Relaxed structures: Hf5S8

In Hf5S8, one S atom in 16 (3-fold site) was replaced by N or Se. All runs used one cell of 26 atoms, in which the atoms and the lattice relaxed.

Hf5S8 (R-3m), relaxed in r2SCAN (VASP):
{"group": "R-3m", "cell": {"a": 7.167, "c": 17.745}, "sites": [["Hf", "3a", 0, 0, 0], ["Hf", "3b", 0, 0, 0.5], ["Hf", "9d", 0, 0.5, 0.5], ["S", "6c", 0, 0, 0.2478], ["S", "18h", 0.004, 0.502, 0.2521]]}

Hf5S8 (R-3m), relaxed in PBEsol (VASP):
{"group": "R-3m", "cell": {"a": 7.074, "c": 17.603}, "sites": [["Hf", "3a", 0, 0, 0], ["Hf", "3b", 0, 0, 0.5], ["Hf", "9d", 0, 0.5, 0.5], ["S", "6c", 0, 0, 0.2496], ["S", "18h", 0.0069, 0.5034, 0.2535]]}

N substituting for S (3-fold site) in Hf5S8 (R-3m), 1 in 16, relaxed in r2SCAN (VASP):
{"group": "R3m", "cell": {"a": 7.127, "c": 35.647}, "sites": [["Hf", "3a", 0, 0, 0.2502], ["Hf", "3a", 0, 0, 0.5013], ["Hf", "3a", 0, 0, 0.7499], ["Hf", "3a", 0, 0, 0.9991], ["Hf", "9b", 0.0002, 0.5001, 0.2503], ["Hf", "9b", 0.0223, 0.5112, 0.7528], ["N", "3a", 0, 0, 0.1066], ["S", "3a", 0, 0, 0.3804], ["S", "3a", 0, 0, 0.6241], ["S", "3a", 0, 0, 0.8764], ["S", "9b", 0.0057, 0.5029, 0.3737], ["S", "9b", 0.0058, 0.5029, 0.874], ["S", "9b", 0.1693, 0.3386, 0.9597], ["S", "9b", 0.1696, 0.3392, 0.4603]]}

N substituting for S (3-fold site) in Hf5S8 (R-3m), 1 in 16, relaxed in PBEsol (VASP):
{"group": "R3m", "cell": {"a": 7.043, "c": 35.365}, "sites": [["Hf", "3a", 0, 0, 0.2502], ["Hf", "3a", 0, 0, 0.5008], ["Hf", "3a", 0, 0, 0.7499], ["Hf", "3a", 0, 0, 0.9997], ["Hf", "9b", 0.0001, 0.5001, 0.2503], ["Hf", "9b", 0.0209, 0.5105, 0.7526], ["N", "3a", 0, 0, 0.1072], ["S", "3a", 0, 0, 0.3794], ["S", "3a", 0, 0, 0.625], ["S", "3a", 0, 0, 0.8756], ["S", "9b", 0.0078, 0.5039, 0.8735], ["S", "9b", 0.0083, 0.5041, 0.3731], ["S", "9b", 0.1706, 0.3412, 0.9604], ["S", "9b", 0.171, 0.342, 0.4608]]}

Se substituting for S (3-fold site) in Hf5S8 (R-3m), 1 in 16, relaxed in r2SCAN (VASP):
{"group": "R3m", "cell": {"a": 7.182, "c": 35.507}, "sites": [["Hf", "3a", 0, 0, 0.2501], ["Hf", "3a", 0, 0, 0.4998], ["Hf", "3a", 0, 0, 0.7498], ["Hf", "3a", 0, 0, 0.9997], ["Hf", "9b", 0.1668, 0.3336, 0.5835], ["Hf", "9b", 0.1683, 0.3366, 0.0827], ["S", "3a", 0, 0, 0.3752], ["S", "3a", 0, 0, 0.6239], ["S", "3a", 0, 0, 0.8762], ["S", "9b", 0.0027, 0.5013, 0.8742], ["S", "9b", 0.0036, 0.5018, 0.3738], ["S", "9b", 0.1682, 0.3364, 0.459], ["S", "9b", 0.1687, 0.3374, 0.9594], ["Se", "3a", 0, 0, 0.1278]]}

Se substituting for S (3-fold site) in Hf5S8 (R-3m), 1 in 16, relaxed in PBEsol (VASP):
{"group": "R3m", "cell": {"a": 7.089, "c": 35.21}, "sites": [["Hf", "3a", 0, 0, 0.2501], ["Hf", "3a", 0, 0, 0.4998], ["Hf", "3a", 0, 0, 0.7498], ["Hf", "3a", 0, 0, 0.9998], ["Hf", "9b", 0.1668, 0.3335, 0.5834], ["Hf", "9b", 0.1682, 0.3364, 0.0827], ["S", "3a", 0, 0, 0.3743], ["S", "3a", 0, 0, 0.6248], ["S", "3a", 0, 0, 0.8753], ["S", "9b", 0.0059, 0.5029, 0.8735], ["S", "9b", 0.0067, 0.5034, 0.3731], ["S", "9b", 0.1696, 0.3393, 0.4596], ["S", "9b", 0.1701, 0.3402, 0.96], ["Se", "3a", 0, 0, 0.1288]]}
